Relaxed structures from a DFT study of Mg on Hf's site next to Si on Hf's site in HfO2 (P21/c)

They can include metastable forms, forms that only their symmetry keeps from distorting, and reference structures, such as a clean host or a free molecule. Many lattices were held, and may come from another functional. Learned potentials proposed many of the starting structures, and made any amorphous part.

A supercell with the defect (30 Hf, 1 Mg, 64 O and 1 Si atoms, charge -2), relaxed in r2SCAN:
96
Lattice="1.7293 0 -10.4475 9.3624 0 5.2101 -5.1136 -10.3633 0.0068" pbc="T T T"
O -1.28 -8.616 -9.639
Hf 0.519 -2.357 -9.403
Hf -2.487 -10.091 -8.933
O -0.794 -6.066 -8.643
O 4.334 -0.883 -8.644
O 1.093 -3.866 -8.06
O 1.044 -9.051 -7.95
O 1.521 -6.574 -7.71
O 1.564 -1.328 -7.734
O -1.735 -9.484 -7.009
O 3.422 -4.306 -6.955
Hf 0.018 -5.392 -6.808
Hf 5.072 -5.413 -6.751
Hf 5.09 -0.213 -6.745
Hf 2.211 -2.841 -6.394
Hf 2.19 -8.003 -6.316
Hf 7.344 -2.814 -6.294
O -1.208 -6.883 -6.017
O 3.878 -6.884 -5.974
O 3.919 -1.707 -6.022
O 0.658 -3.907 -5.459
O 5.736 -9.011 -5.354
O 0.624 -9.109 -5.322
O 5.764 -3.9 -5.308
O 1.112 -1.274 -5.164
O 1.1 -6.427 -5.122
O 6.22 -6.412 -5.102
O 6.23 -1.254 -5.096
O 8.14 -3.511 -4.465
O -2.188 -8.655 -4.397
O 2.931 -8.654 -4.399
O 2.921 -3.445 -4.405
Hf -0.471 -7.566 -4.132
Hf 4.648 -7.542 -4.13
Hf -0.445 -2.377 -4.13
Hf 4.641 -2.384 -4.145
Hf 1.725 -4.945 -3.761
Hf -3.417 -10.2 -3.694
Hf 1.765 -10.162 -3.674
Hf 6.883 -4.941 -3.712
O -1.649 -6.095 -3.388
O 3.459 -6.031 -3.372
O 3.451 -0.89 -3.396
O 8.589 -0.921 -3.412
O 0.075 -4.027 -3.012
O 0.143 -9.082 -2.698
O 5.302 -9.025 -2.726
O 5.279 -3.859 -2.716
O 0.589 -1.279 -2.625
O 0.699 -6.565 -2.528
O 5.783 -6.513 -2.487
O 5.758 -1.353 -2.487
O -2.652 -9.543 -1.764
O 2.501 -9.489 -1.809
O 7.624 -4.29 -1.838
O 2.384 -4.318 -1.723
Hf -0.776 -5.324 -1.556
Hf 4.219 -5.427 -1.507
Hf 4.143 -0.261 -1.527
Hf 9.342 -0.245 -1.545
Hf 1.297 -7.989 -1.074
Hf 6.446 -7.997 -1.071
Hf 6.428 -2.83 -1.087
O -2.044 -6.861 -0.816
O 3.04 -6.913 -0.797
O 2.802 -1.928 -0.781
O 8.112 -1.694 -0.798
Si 1.733 -3.235 -0.655
O 0.1 -3.6 -0.489
O -0.259 -9.117 -0.12
O 4.872 -9.136 -0.125
O 4.845 -3.944 -0.111
O 0.238 -6.359 0.079
O 5.357 -6.444 0.11
O 5.213 -1.276 0.089
O 0.17 -1.078 0.165
O 2.059 -8.665 0.795
O 7.146 -3.462 0.777
O 2.167 -3.63 0.875
Hf 3.781 -7.552 1.108
Hf -1.275 -7.497 1.06
Hf 3.794 -2.406 1.161
Hf 0.88 -10.149 1.536
Hf 6.032 -4.984 1.544
Mg 0.972 -5.121 1.696
O 7.628 -0.936 1.808
O 2.657 -6.15 1.895
O 4.439 -9.004 2.495
O 4.478 -3.854 2.531
O 4.991 -6.503 2.738
O 4.915 -1.345 2.74
O 1.652 -9.477 3.4
O 6.82 -4.282 3.404
Hf 8.522 -0.246 3.682
Hf 5.604 -7.955 4.136
O 7.276 -1.684 4.422

A supercell with the defect (30 Hf, 1 Mg, 64 O and 1 Si atoms, charge -2), relaxed in HSE06:
96
Lattice="1.7293 0 -10.4475 9.3624 0 5.2101 -5.1136 -10.3633 0.0068" pbc="T T T"
O -1.273 -8.629 -9.656
Hf 0.509 -2.351 -9.395
Hf -2.485 -10.089 -8.935
O -0.801 -6.074 -8.631
O 4.322 -0.898 -8.631
O 1.097 -3.86 -8.058
O 1.055 -9.055 -7.959
O 1.504 -6.578 -7.702
O 1.552 -1.326 -7.725
O -1.726 -9.469 -7.025
O 3.434 -4.289 -6.965
Hf 0.013 -5.391 -6.808
Hf 5.066 -5.413 -6.751
Hf 5.085 -0.214 -6.748
Hf 2.214 -2.842 -6.392
Hf 2.194 -8.004 -6.318
Hf 7.35 -2.814 -6.297
O -1.218 -6.869 -6.002
O 3.866 -6.869 -5.957
O 3.908 -1.692 -6.006
O 0.669 -3.91 -5.463
O 5.746 -9.003 -5.363
O 0.634 -9.105 -5.332
O 5.777 -3.895 -5.316
O 1.098 -1.276 -5.158
O 1.09 -6.428 -5.116
O 6.207 -6.409 -5.096
O 6.219 -1.252 -5.091
O 8.147 -3.521 -4.481
O -2.178 -8.664 -4.412
O 2.942 -8.67 -4.417
O 2.929 -3.458 -4.416
Hf -0.475 -7.563 -4.135
Hf 4.644 -7.541 -4.132
Hf -0.453 -2.374 -4.127
Hf 4.637 -2.383 -4.147
Hf 1.728 -4.946 -3.763
Hf -3.415 -10.201 -3.694
Hf 1.769 -10.16 -3.677
Hf 6.888 -4.938 -3.716
O -1.654 -6.106 -3.374
O 3.452 -6.045 -3.358
O 3.444 -0.901 -3.382
O 8.577 -0.933 -3.395
O 0.083 -4.03 -3.02
O 0.152 -9.086 -2.707
O 5.312 -9.026 -2.734
O 5.29 -3.861 -2.726
O 0.574 -1.262 -2.632
O 0.69 -6.566 -2.523
O 5.774 -6.514 -2.48
O 5.748 -1.352 -2.483
O 7.631 -4.276 -1.855
O -2.641 -9.53 -1.779
O 2.509 -9.476 -1.826
O 2.395 -4.316 -1.735
Hf -0.777 -5.324 -1.562
Hf 4.22 -5.431 -1.507
Hf 4.148 -0.254 -1.534
Hf 9.337 -0.246 -1.543
Hf 1.304 -7.988 -1.074
Hf 6.451 -7.999 -1.07
Hf 6.432 -2.833 -1.09
O 3.034 -6.901 -0.78
O -2.055 -6.846 -0.801
O 2.792 -1.931 -0.769
O 8.101 -1.679 -0.781
Si 1.745 -3.248 -0.656
O 0.116 -3.601 -0.493
O -0.247 -9.112 -0.129
O 4.885 -9.137 -0.132
O 4.859 -3.943 -0.122
O 0.226 -6.366 0.079
O 5.348 -6.446 0.118
O 5.198 -1.272 0.091
O 0.145 -1.067 0.176
O 2.071 -8.682 0.778
O 7.155 -3.477 0.759
O 2.19 -3.655 0.863
Hf 3.778 -7.552 1.11
Hf -1.282 -7.495 1.057
Hf 3.789 -2.406 1.158
Hf 0.883 -10.148 1.536
Hf 6.037 -4.984 1.544
Mg 0.973 -5.124 1.696
O 7.609 -0.955 1.827
O 2.647 -6.176 1.919
O 4.451 -9.001 2.488
O 4.49 -3.856 2.52
O 4.985 -6.497 2.745
O 4.902 -1.346 2.744
O 1.66 -9.462 3.383
O 6.83 -4.268 3.387
Hf 8.514 -0.246 3.682
Hf 5.608 -7.954 4.133
O 7.266 -1.672 4.438

A supercell with the defect (30 Hf, 1 Mg, 64 O and 1 Si atoms, charge -2), relaxed in PBEsol:
96
Lattice="1.7293 0 -10.4475 9.3624 0 5.2101 -5.1136 -10.3633 0.0068" pbc="T T T"
O -1.28 -8.618 -9.641
Hf 0.518 -2.355 -9.398
Hf -2.488 -10.092 -8.934
O -0.795 -6.065 -8.644
O 4.339 -0.878 -8.643
O 1.085 -3.862 -8.048
O 1.046 -9.051 -7.947
O 1.519 -6.577 -7.713
O 1.565 -1.328 -7.737
O -1.733 -9.486 -7.01
O 3.425 -4.306 -6.95
Hf 0.02 -5.398 -6.805
Hf 5.075 -5.418 -6.749
Hf 5.093 -0.219 -6.745
Hf 2.209 -2.845 -6.391
Hf 2.188 -8.01 -6.317
Hf 7.342 -2.82 -6.293
O -1.21 -6.887 -6.018
O 3.879 -6.889 -5.977
O 3.918 -1.709 -6.022
O 0.656 -3.909 -5.45
O 0.625 -9.11 -5.319
O 5.735 -9.023 -5.349
O 5.765 -3.903 -5.306
O 1.111 -1.273 -5.166
O 1.099 -6.426 -5.125
O 6.219 -6.415 -5.102
O 6.229 -1.254 -5.098
O 8.138 -3.507 -4.46
O -2.187 -8.654 -4.398
O 2.931 -8.651 -4.399
O 2.92 -3.441 -4.405
Hf -0.469 -7.561 -4.134
Hf 4.648 -7.537 -4.128
Hf -0.443 -2.375 -4.13
Hf 4.644 -2.379 -4.144
Hf 1.72 -4.939 -3.759
Hf -3.419 -10.195 -3.695
Hf 1.762 -10.156 -3.674
Hf 6.881 -4.939 -3.71
O -1.651 -6.093 -3.391
O 3.457 -6.029 -3.372
O 3.451 -0.886 -3.399
O 8.59 -0.916 -3.415
O 0.07 -4.023 -3.005
O 0.145 -9.079 -2.696
O 5.304 -9.024 -2.724
O 5.28 -3.857 -2.714
O 0.596 -1.286 -2.622
O 0.699 -6.564 -2.533
O 5.78 -6.513 -2.488
O 5.757 -1.353 -2.489
O -2.649 -9.541 -1.77
O 2.502 -9.492 -1.808
O 7.623 -4.296 -1.834
O 2.386 -4.31 -1.729
Hf -0.779 -5.333 -1.557
Hf 4.218 -5.428 -1.506
Hf 4.145 -0.266 -1.527
Hf 9.343 -0.249 -1.545
Hf 1.293 -7.993 -1.075
Hf 6.444 -8.003 -1.073
Hf 6.426 -2.835 -1.087
O -2.05 -6.864 -0.816
O 3.037 -6.913 -0.797
O 2.823 -1.912 -0.784
O 8.113 -1.698 -0.8
Si 1.724 -3.214 -0.66
O 0.087 -3.618 -0.476
O -0.26 -9.122 -0.118
O 4.872 -9.137 -0.123
O 4.846 -3.944 -0.107
O 0.236 -6.371 0.073
O 5.356 -6.443 0.107
O 5.224 -1.275 0.088
O 0.187 -1.095 0.158
O 2.061 -8.662 0.795
O 7.146 -3.458 0.781
O 2.168 -3.609 0.879
Hf -1.276 -7.498 1.06
Hf 3.785 -7.546 1.107
Hf 3.804 -2.398 1.162
Hf 0.882 -10.144 1.536
Hf 6.026 -4.979 1.543
Mg 0.969 -5.111 1.686
O 7.633 -0.934 1.81
O 2.661 -6.141 1.891
O 4.439 -9.006 2.498
O 4.478 -3.853 2.534
O 4.99 -6.507 2.736
O 4.92 -1.346 2.74
O 1.655 -9.48 3.401
O 6.815 -4.289 3.406
Hf 8.526 -0.253 3.683
Hf 5.6 -7.962 4.135
O 7.278 -1.687 4.423

A supercell with the defect (30 Hf, 1 Mg, 64 O and 1 Si atoms, charge -2), relaxed in RPBE:
96
Lattice="1.7293 0 -10.4475 9.3624 0 5.2101 -5.1136 -10.3633 0.0068" pbc="T T T"
O -1.297 -8.593 -9.607
Hf 0.532 -2.368 -9.409
Hf -2.487 -10.101 -8.934
O -0.777 -6.046 -8.669
O 4.363 -0.85 -8.669
O 1.083 -3.874 -8.059
O 1.033 -9.047 -7.939
O 1.545 -6.576 -7.722
O 1.58 -1.335 -7.75
O -1.755 -9.517 -6.979
O 3.392 -4.347 -6.921
Hf 0.027 -5.397 -6.81
Hf 5.073 -5.414 -6.753
Hf 5.096 -0.215 -6.744
Hf 2.21 -2.845 -6.395
Hf 2.189 -8.008 -6.315
Hf 7.339 -2.816 -6.286
O 3.942 -1.743 -6.055
O -1.19 -6.913 -6.046
O 3.904 -6.922 -6.006
O 0.64 -3.905 -5.449
O 0.612 -9.115 -5.31
O 5.721 -9.041 -5.337
O 5.749 -3.911 -5.298
O 1.131 -1.268 -5.173
O 1.114 -6.422 -5.131
O 6.235 -6.418 -5.107
O 6.244 -1.255 -5.102
O -2.207 -8.632 -4.368
O 2.91 -8.621 -4.364
O 8.123 -3.484 -4.429
O 2.9 -3.413 -4.379
Hf -0.467 -7.567 -4.132
Hf 4.648 -7.541 -4.125
Hf -0.434 -2.38 -4.132
Hf 4.644 -2.385 -4.143
Hf 1.718 -4.937 -3.756
Hf -3.419 -10.201 -3.692
Hf 1.763 -10.163 -3.669
Hf 6.878 -4.945 -3.703
O -1.638 -6.074 -3.417
O 3.472 -6 -3.396
O 3.472 -0.859 -3.426
O 8.612 -0.892 -3.445
O 0.063 -4.017 -2.992
O 0.129 -9.074 -2.685
O 5.291 -9.022 -2.716
O 5.264 -3.853 -2.703
O 0.626 -1.32 -2.608
O 0.715 -6.564 -2.536
O 5.79 -6.512 -2.491
O 5.773 -1.355 -2.493
O 2.483 -9.517 -1.775
O 7.608 -4.323 -1.803
O -2.672 -9.569 -1.736
O 2.361 -4.312 -1.695
Hf -0.777 -5.329 -1.551
Hf 4.208 -5.415 -1.504
Hf 4.142 -0.265 -1.522
Hf 9.346 -0.244 -1.548
Hf 1.289 -7.987 -1.071
Hf 6.441 -7.998 -1.07
Hf 6.427 -2.829 -1.082
O -2.024 -6.897 -0.845
O 3.052 -6.936 -0.827
O 2.827 -1.916 -0.807
O 8.134 -1.723 -0.829
Si 1.699 -3.186 -0.651
O 0.064 -3.619 -0.467
O -0.273 -9.126 -0.108
O 4.853 -9.135 -0.115
O 4.825 -3.942 -0.096
O 0.253 -6.352 0.078
O 5.369 -6.435 0.101
O 5.241 -1.275 0.084
O 0.239 -1.122 0.139
O 2.036 -8.626 0.83
O 7.127 -3.429 0.814
O 2.121 -3.562 0.905
Hf -1.267 -7.503 1.063
Hf 3.785 -7.547 1.108
Hf 3.803 -2.401 1.16
Hf 0.884 -10.15 1.541
Hf 6.025 -4.982 1.546
Mg 0.962 -5.109 1.675
O 2.68 -6.095 1.849
O 7.669 -0.898 1.774
O 4.423 -9.01 2.506
O 4.46 -3.85 2.545
O 5 -6.516 2.731
O 4.94 -1.348 2.734
O 1.641 -9.511 3.433
O 6.797 -4.316 3.441
Hf 8.542 -0.258 3.683
Hf 5.6 -7.96 4.143
O 7.298 -1.708 4.397
